Relaxed surfaces of Sr2Ru3O8 (C2/m)

Miller indices refer to the conventional cell with roughly a = 11.8 Å, b = 6.2 Å, c = 5.2 Å, beta = 109.0°. A slab's termination, or an adsorbate's site, needn't be the most stable one. Unless it was free, the lattice is the bulk crystal's, which may come from another functional.

A (110) slab (16 O, 6 Ru and 4 Sr atoms), relaxed in r2SCAN:
26
Lattice="5.2723 0 0 2.0523 6.2415 0 0 0 25.2292" pbc="T T F"
O 4.891 3.777 7.842
O 1.661 0.326 8.197
Sr 2.617 2.654 8.343
Ru 5.145 5.376 8.566
O 1.726 4.765 9.28
O 4.069 0.948 9.377
Ru 0.561 0.14 9.867
O 4.393 5.57 10.408
O 1.559 1.766 10.475
Ru 3.202 1.007 11.294
Sr 5.896 3.811 11.415
O 6.871 6.226 11.62
O 3.795 2.728 12.044
O 2.642 0.906 13.187
O 1.617 3.65 13.611
Sr 2.592 6.065 13.816
Ru 3.234 2.627 13.937
O 4.877 1.868 14.756
O 4.095 4.306 14.823
Ru 5.874 3.494 15.363
O 2.366 2.685 15.853
O 6.762 5.11 15.951
Ru 3.343 4.5 16.664
Sr 3.819 0.98 16.888
O 4.775 3.308 17.034
O 3.596 6.098 17.388
